Relaxed structures from a DFT study of Al(CH3CH(CH2)CH3)2Cp adsorbed on Al/Co-terminated CoAl(110)

They can include metastable forms and reference structures, such as a clean host or a free molecule. Learned potentials proposed many of the starting structures, and made any amorphous part.

A slab (Al57C13Co56H23), relaxed in rev-vdW-DF2 with the first 56 atoms held:
149
Lattice="13.9062 0 0 -4.6354 11.472 0 0 0 25" pbc="T T F"
Al 0 0 6
Al 6.953 0 6
Co 4.635 0.819 6
Co 11.589 0.819 6
Al 2.318 1.639 6
Al 9.271 1.639 6
Co 0 2.458 6
Co 6.953 2.458 6
Al 4.635 3.278 6
Al 11.589 3.278 6
Co 2.318 4.097 6
Co 9.271 4.097 6
Al 0 4.917 6
Al 6.953 4.917 6
Co -2.318 5.736 6
Co 4.635 5.736 6
Al 2.318 6.555 6
Al 9.271 6.555 6
Co 0 7.375 6
Co 6.953 7.375 6
Al -2.318 8.194 6
Al 4.635 8.194 6
Co 2.318 9.014 6
Co 9.271 9.014 6
Al 0 9.833 6
Al 6.953 9.833 6
Co -2.318 10.653 6
Co 4.635 10.653 6
Al 3.477 0 8.007
Al 10.43 0 8.007
Co 1.159 0.819 8.007
Co 8.112 0.819 8.007
Al 5.794 1.639 8.007
Al 12.747 1.639 8.007
Co 3.477 2.458 8.007
Co 10.43 2.458 8.007
Al 1.159 3.278 8.007
Al 8.112 3.278 8.007
Co -1.159 4.097 8.007
Co 5.794 4.097 8.007
Al 3.477 4.917 8.007
Al 10.43 4.917 8.007
Co 1.159 5.736 8.007
Co 8.112 5.736 8.007
Al -1.159 6.555 8.007
Al 5.794 6.555 8.007
Co 3.477 7.375 8.007
Co 10.43 7.375 8.007
Al 1.159 8.194 8.007
Al 8.112 8.194 8.007
Co -1.159 9.014 8.007
Co 5.794 9.014 8.007
Al -3.477 9.833 8.007
Al 3.477 9.833 8.007
Co 1.159 10.653 8.007
Co 8.112 10.653 8.007
Al 6.958 0.004 10.007
Al 13.897 0.007 9.997
Co 4.645 0.817 9.985
Co 11.579 0.824 9.987
Al 2.32 1.635 9.995
Al 9.27 1.64 10.018
Co -0.003 2.459 9.973
Co 6.958 2.461 9.994
Al 4.647 3.272 10.009
Al 11.586 3.276 9.991
Co 2.317 4.106 9.999
Co 9.27 4.101 9.991
Al 0.013 4.916 10.043
Al 6.954 4.916 10.003
Co 4.639 5.744 9.984
Co -2.322 5.754 10.027
Al 2.315 6.552 10.031
Al 9.268 6.553 10.03
Co 6.949 7.371 9.982
Al 4.636 8.198 10.018
Co 2.318 9.013 9.992
Co 9.273 8.996 10.001
Al -0.002 9.835 10.039
Al 6.945 9.836 10.002
Co -2.306 10.634 10.001
Co 4.633 10.652 9.994
Co -0.007 7.369 10.055
Al -2.324 8.192 10.055
Co 1.161 0.821 11.906
Co 8.104 0.818 11.937
Co 3.469 2.446 11.924
Co 10.453 2.47 11.93
Co -1.157 4.061 11.936
Co 5.826 4.101 11.935
Co 8.085 5.715 11.933
Co 3.482 7.381 11.946
Co 5.8 9.03 11.939
Co 1.191 10.691 11.94
Co 8.088 10.661 11.914
Al 3.547 4.866 12.037
Al -3.522 9.879 12.036
Al 3.487 0.021 12.071
Al 10.424 0.017 12.139
Al 12.753 1.626 12.124
Al 5.795 1.662 12.139
Al 1.152 3.239 12.062
Al 8.131 3.265 12.134
Al 10.439 4.908 12.094
Co 1.217 5.731 12.09
Al -1.162 6.524 12.133
Al 5.798 6.565 12.118
Co 10.404 7.385 12.071
Al 1.154 8.238 12.056
Al 8.079 8.2 12.067
Co -1.205 9.014 12.076
Al 3.49 9.843 12.133
H 2.157 5.866 13.593
C 10.493 8.322 13.931
C -2.194 9.195 13.918
C 10.934 6.949 14.024
C -1.034 8.333 14.002
Al -0.411 4.979 14.126
C -1.482 6.911 14.281
H 9.577 8.671 14.416
H -2.217 10.168 14.42
C 1.494 5.545 14.498
H 10.302 6.208 14.524
H 3.636 7.35 14.506
H -0.145 8.705 14.516
H 2.03 4.627 14.813
H 0.967 2.314 14.96
H 11.829 3.224 15.03
H -0.426 1.238 15.186
H 1.267 7.587 15.188
H -1.279 6.67 15.346
C -1.33 3.865 15.533
C 1.809 6.678 15.502
C 3.3 7.024 15.511
C 0.278 1.903 15.717
H 3.905 6.146 15.794
H 11.986 4.582 16.142
H 3.526 7.844 16.212
H 0.875 1.279 16.402
C -0.476 2.998 16.473
H 0.258 6.099 16.948
C 1.338 6.31 16.912
H 0.276 3.641 16.967
H 11.801 1.713 17.13
H 1.866 5.412 17.271
C 12.564 2.374 17.574
H 1.549 7.127 17.619
H 12.04 3.147 18.155
H 13.169 1.773 18.272

A slab (Al57C13Co56H23), relaxed in rev-vdW-DF2 with the first 56 atoms held:
149
Lattice="13.9062 0 0 -4.6354 11.472 0 0 0 25" pbc="T T F"
Al 0 0 6
Al 6.953 0 6
Co 4.635 0.819 6
Co 11.589 0.819 6
Al 2.318 1.639 6
Al 9.271 1.639 6
Co 0 2.458 6
Co 6.953 2.458 6
Al 4.635 3.278 6
Al 11.589 3.278 6
Co 2.318 4.097 6
Co 9.271 4.097 6
Al 0 4.917 6
Al 6.953 4.917 6
Co -2.318 5.736 6
Co 4.635 5.736 6
Al 2.318 6.555 6
Al 9.271 6.555 6
Co 0 7.375 6
Co 6.953 7.375 6
Al -2.318 8.194 6
Al 4.635 8.194 6
Co 2.318 9.014 6
Co 9.271 9.014 6
Al 0 9.833 6
Al 6.953 9.833 6
Co -2.318 10.653 6
Co 4.635 10.653 6
Al 3.477 0 8.007
Al 10.43 0 8.007
Co 1.159 0.819 8.007
Co 8.112 0.819 8.007
Al 5.794 1.639 8.007
Al 12.747 1.639 8.007
Co 3.477 2.458 8.007
Co 10.43 2.458 8.007
Al 1.159 3.278 8.007
Al 8.112 3.278 8.007
Co -1.159 4.097 8.007
Co 5.794 4.097 8.007
Al 3.477 4.917 8.007
Al 10.43 4.917 8.007
Co 1.159 5.736 8.007
Co 8.112 5.736 8.007
Al -1.159 6.555 8.007
Al 5.794 6.555 8.007
Co 3.477 7.375 8.007
Co 10.43 7.375 8.007
Al 1.159 8.194 8.007
Al 8.112 8.194 8.007
Co -1.159 9.014 8.007
Co 5.794 9.014 8.007
Al -3.477 9.833 8.007
Al 3.477 9.833 8.007
Co 1.159 10.653 8.007
Co 8.112 10.653 8.007
Al 6.954 0.001 10.025
Al 13.902 -0.001 10.01
Co 4.641 0.814 9.993
Co 11.587 0.818 9.992
Al 2.31 1.635 9.997
Al 9.276 1.64 10.015
Co -0.012 2.458 9.982
Co 6.967 2.458 9.982
Al 4.643 3.275 9.999
Al 11.582 3.274 10.01
Co 2.308 4.107 10.001
Co 9.27 4.101 9.992
Al 0.001 4.913 10.031
Al 6.959 4.918 10.002
Co -2.318 5.735 9.997
Co 4.628 5.755 10.006
Al 9.273 6.557 10.031
Co 0.019 7.364 10.018
Co 6.955 7.38 9.989
Al -2.328 8.186 9.995
Al 4.635 8.195 10.041
Co 2.314 9.005 10.048
Co 9.274 9.007 10
Al 0.007 9.846 10.017
Al 6.958 9.835 10.01
Co -2.328 10.649 9.966
Co 4.64 10.652 9.991
Al 2.316 6.552 10.059
Co 1.143 0.823 11.928
Co 8.129 0.829 11.939
Co 3.476 2.433 11.907
Co 10.43 2.462 11.943
Co -1.187 4.077 11.934
Co 5.817 4.107 11.919
Co 8.097 5.724 11.942
Co -1.177 9.029 11.896
Co 5.832 9.033 11.943
Co 8.119 10.646 11.937
Al 3.515 4.862 12.04
Co 10.461 7.391 11.976
Co 1.155 10.692 12.006
Al 10.441 0.011 12.14
Al 12.738 1.626 12.136
Al 5.797 1.685 12.072
Al 1.149 3.24 12.063
Al 8.121 3.276 12.141
Al 10.419 4.918 12.115
Co 1.18 5.696 12.075
Al -1.141 6.567 12.068
Al 5.807 6.563 12.081
Co 3.447 7.361 12.079
Al 8.13 8.188 12.122
Al 3.497 9.841 12.071
Al -3.465 9.854 12.126
Al -1.209 11.464 12.061
Al 1.114 8.217 12.162
H 1.214 11.207 13.821
C 2.162 5.493 13.925
C 3.332 6.429 13.934
C 0.957 6.286 14.032
H 10.821 7.602 14.029
C 2.811 7.776 14.01
Al -0.384 9.169 14.183
C 1.318 7.726 14.29
H 2.244 4.51 14.4
H 4.257 6.141 14.442
H 4.293 0.202 14.538
H 0.082 5.869 14.536
H 3.397 8.551 14.507
C 0.475 10.932 14.666
H -1.869 5.734 15.169
C -2.964 7.634 15.167
H 3.207 10.762 15.246
H 10.276 5.56 15.313
H 9.44 9.212 15.327
H 8.77 7.561 15.397
H 1.143 8.005 15.352
C -1.766 8.526 15.513
C 11.134 6.186 15.61
C 9.622 8.191 15.701
H 6.077 0.946 15.897
H -2.133 9.504 15.88
C 1.224 11.333 15.957
C 2.565 10.624 16.133
H 2.427 9.543 16.303
H -1.212 8.084 16.364
H 11.234 6.13 16.707
H 9.643 8.235 16.803
H 3.107 11.027 17.001
H 3.991 0.153 17.057
C 0.322 11.113 17.175
H 0.117 10.04 17.324
H 5.437 0.023 18.09

A slab (Al57C13Co56H23), relaxed in rev-vdW-DF2 with the first 56 atoms held:
149
Lattice="13.9062 0 0 -4.6354 11.472 0 0 0 25" pbc="T T F"
Al 0 0 6
Al 6.953 0 6
Co 4.635 0.819 6
Co 11.589 0.819 6
Al 2.318 1.639 6
Al 9.271 1.639 6
Co 0 2.458 6
Co 6.953 2.458 6
Al 4.635 3.278 6
Al 11.589 3.278 6
Co 2.318 4.097 6
Co 9.271 4.097 6
Al 0 4.917 6
Al 6.953 4.917 6
Co -2.318 5.736 6
Co 4.635 5.736 6
Al 2.318 6.555 6
Al 9.271 6.555 6
Co 0 7.375 6
Co 6.953 7.375 6
Al -2.318 8.194 6
Al 4.635 8.194 6
Co 2.318 9.014 6
Co 9.271 9.014 6
Al 0 9.833 6
Al 6.953 9.833 6
Co -2.318 10.653 6
Co 4.635 10.653 6
Al 3.477 0 8.007
Al 10.43 0 8.007
Co 1.159 0.819 8.007
Co 8.112 0.819 8.007
Al 5.794 1.639 8.007
Al 12.747 1.639 8.007
Co 3.477 2.458 8.007
Co 10.43 2.458 8.007
Al 1.159 3.278 8.007
Al 8.112 3.278 8.007
Co -1.159 4.097 8.007
Co 5.794 4.097 8.007
Al 3.477 4.917 8.007
Al 10.43 4.917 8.007
Co 1.159 5.736 8.007
Co 8.112 5.736 8.007
Al -1.159 6.555 8.007
Al 5.794 6.555 8.007
Co 3.477 7.375 8.007
Co 10.43 7.375 8.007
Al 1.159 8.194 8.007
Al 8.112 8.194 8.007
Co -1.159 9.014 8.007
Co 5.794 9.014 8.007
Al -3.477 9.833 8.007
Al 3.477 9.833 8.007
Co 1.159 10.653 8.007
Co 8.112 10.653 8.007
Al 0.008 0.004 9.996
Co 4.638 0.82 9.992
Co 11.582 0.831 9.994
Al 2.322 1.639 10.01
Al 9.274 1.64 10.032
Co 0.007 2.46 9.969
Co 6.951 2.457 9.992
Al 4.632 3.275 10.008
Al 11.582 3.266 10.028
Co 2.317 4.101 9.995
Al 0.009 4.923 9.988
Al 6.951 4.917 10.04
Co 4.631 5.729 9.988
Co 11.572 5.748 10.019
Al 2.314 6.554 10.028
Co 0 7.377 9.995
Co 6.959 7.356 10.006
Al -2.316 8.198 10.031
Al 4.628 8.191 10.001
Co 2.317 9.009 9.993
Co 9.283 9.003 10.002
Al 0.007 9.836 10.009
Al 6.948 9.834 9.997
Co -2.305 10.654 9.982
Co 4.622 10.655 9.982
Al 2.313 11.47 10.019
Co 9.277 4.102 10.051
Al 9.271 6.56 10.055
Co 1.173 0.812 11.93
Co 8.101 0.811 11.947
Co 3.476 2.465 11.936
Co -1.133 4.087 11.9
Co 5.752 4.076 11.941
Co 3.487 7.381 11.942
Co -1.127 9.038 11.934
Co 5.769 8.999 11.916
Co 1.153 10.642 11.944
Co 8.121 10.676 11.906
Co 1.127 5.712 11.957
Al 8.074 8.25 12.039
Al 5.81 11.409 12.043
Al 3.485 0.014 12.138
Al 5.782 1.624 12.136
Al 12.797 1.641 12.065
Co 10.429 2.418 12.067
Al 1.159 3.253 12.115
Al 8.081 3.284 12.061
Al 3.455 4.922 12.129
Al 10.464 4.911 12.134
Co 8.135 5.76 12.078
Al -1.17 6.548 12.08
Al 5.774 6.545 12.08
Co 10.41 7.412 12.07
Al 1.167 8.182 12.13
Al 3.465 9.827 12.13
Al -3.463 9.868 12.066
H 10.099 1.682 13.64
C 8.263 6.706 13.929
C 9.451 7.62 13.923
C 8.758 5.348 14.006
C 10.64 6.802 14.021
Al 11.803 3.799 14.117
H 0.713 5.206 14.191
C 10.253 5.367 14.287
H 7.343 7.01 14.436
H 9.387 8.601 14.403
C 10.69 2.158 14.525
H 8.149 4.593 14.507
H -2.383 7.207 14.519
H 8.249 0.78 14.627
H 11.402 1.337 14.754
C 0.537 5.056 15.294
H 8.926 3.032 15.449
H 2.094 3.525 15.389
H 10.421 5.105 15.356
H -0.653 6.888 15.445
C -0.644 4.093 15.48
C 8.752 0.907 15.606
C 9.604 2.179 15.626
H -0.263 3.055 15.574
H 2.684 5.18 15.689
H 1.09 7.132 15.682
H 9.38 0.015 15.773
C 1.841 4.489 15.86
C 0.256 6.44 15.877
H 7.967 0.928 16.379
H -1.136 4.307 16.45
H 1.752 4.319 16.946
C 10.251 2.37 17.002
H 0.109 6.378 16.968
H 10.806 3.318 17.068
H 10.962 1.555 17.21
H 9.49 2.365 17.796

A slab (Al57C13Co56H23), relaxed in rev-vdW-DF2 with the first 56 atoms held:
149
Lattice="13.9062 0 0 -4.6354 11.472 0 0 0 25" pbc="T T F"
Al 0 0 6
Al 6.953 0 6
Co 4.635 0.819 6
Co 11.589 0.819 6
Al 2.318 1.639 6
Al 9.271 1.639 6
Co 0 2.458 6
Co 6.953 2.458 6
Al 4.635 3.278 6
Al 11.589 3.278 6
Co 2.318 4.097 6
Co 9.271 4.097 6
Al 0 4.917 6
Al 6.953 4.917 6
Co -2.318 5.736 6
Co 4.635 5.736 6
Al 2.318 6.555 6
Al 9.271 6.555 6
Co 0 7.375 6
Co 6.953 7.375 6
Al -2.318 8.194 6
Al 4.635 8.194 6
Co 2.318 9.014 6
Co 9.271 9.014 6
Al 0 9.833 6
Al 6.953 9.833 6
Co -2.318 10.653 6
Co 4.635 10.653 6
Al 3.477 0 8.007
Al 10.43 0 8.007
Co 1.159 0.819 8.007
Co 8.112 0.819 8.007
Al 5.794 1.639 8.007
Al 12.747 1.639 8.007
Co 3.477 2.458 8.007
Co 10.43 2.458 8.007
Al 1.159 3.278 8.007
Al 8.112 3.278 8.007
Co -1.159 4.097 8.007
Co 5.794 4.097 8.007
Al 3.477 4.917 8.007
Al 10.43 4.917 8.007
Co 1.159 5.736 8.007
Co 8.112 5.736 8.007
Al -1.159 6.555 8.007
Al 5.794 6.555 8.007
Co 3.477 7.375 8.007
Co 10.43 7.375 8.007
Al 1.159 8.194 8.007
Al 8.112 8.194 8.007
Co -1.159 9.014 8.007
Co 5.794 9.014 8.007
Al -3.477 9.833 8.007
Al 3.477 9.833 8.007
Co 1.159 10.653 8.007
Co 8.112 10.653 8.007
Al 6.958 0.004 10.007
Al 13.897 0.007 9.997
Co 4.644 0.817 9.986
Co 11.579 0.824 9.987
Al 2.32 1.635 9.995
Al 9.27 1.64 10.018
Co -0.003 2.46 9.974
Co 6.958 2.461 9.994
Al 4.647 3.271 10.009
Al 11.586 3.276 9.991
Co 2.317 4.106 9.999
Co 9.27 4.101 9.991
Al 0.012 4.916 10.044
Al 6.954 4.916 10.003
Co 4.639 5.744 9.984
Co -2.322 5.753 10.028
Al 2.315 6.552 10.031
Al 9.268 6.553 10.03
Co 6.949 7.372 9.982
Al 4.636 8.199 10.018
Co 2.318 9.013 9.992
Co 9.273 8.996 10.001
Al -0.003 9.835 10.039
Al 6.945 9.836 10.002
Co -2.307 10.634 10.002
Co 4.633 10.653 9.994
Co -0.007 7.369 10.055
Al -2.324 8.192 10.055
Co 1.161 0.821 11.906
Co 8.104 0.818 11.937
Co 3.47 2.446 11.924
Co 10.453 2.47 11.93
Co -1.156 4.061 11.938
Co 5.826 4.101 11.935
Co 8.085 5.715 11.932
Co 3.482 7.381 11.945
Co 5.8 9.03 11.939
Co 1.191 10.691 11.941
Co 8.088 10.661 11.914
Al 3.548 4.865 12.036
Al -3.522 9.879 12.036
Al 3.487 0.021 12.072
Al 10.424 0.017 12.139
Al 12.753 1.625 12.124
Al 5.795 1.662 12.139
Al 1.153 3.239 12.063
Al 8.131 3.265 12.135
Al 10.438 4.908 12.094
Co 1.218 5.732 12.092
Al -1.162 6.525 12.133
Al 5.798 6.565 12.117
Co 10.403 7.383 12.07
Al 1.153 8.24 12.056
Al 8.079 8.2 12.067
Co -1.207 9.014 12.078
Al 3.49 9.843 12.132
H 2.167 5.879 13.588
C 10.487 8.316 13.931
C -2.202 9.192 13.919
C 10.932 6.944 14.023
C -1.04 8.334 14.004
Al -0.401 4.989 14.126
C -1.484 6.91 14.283
H 9.57 8.663 14.416
H -2.228 10.165 14.42
C 1.502 5.565 14.495
H 10.301 6.202 14.522
H 3.651 7.362 14.495
H -0.153 8.709 14.519
H 2.04 4.649 14.817
H 1.044 2.378 14.981
H 11.876 3.193 15.018
H -0.315 1.256 15.193
H 1.281 7.614 15.165
H -1.284 6.671 15.349
C -1.307 3.856 15.526
C 1.818 6.706 15.49
C 3.31 7.046 15.502
C 0.36 1.945 15.731
H 3.911 6.169 15.795
H 11.984 4.559 16.125
H 3.536 7.871 16.196
H 0.97 1.343 16.423
C -0.437 3.016 16.477
H 0.26 6.145 16.937
C 1.34 6.354 16.902
H 0.286 3.682 16.982
H 11.872 1.678 17.11
H 1.864 5.458 17.273
C 12.607 2.363 17.566
H 1.55 7.177 17.601
H 12.05 3.118 18.14
H -0.685 1.781 18.272
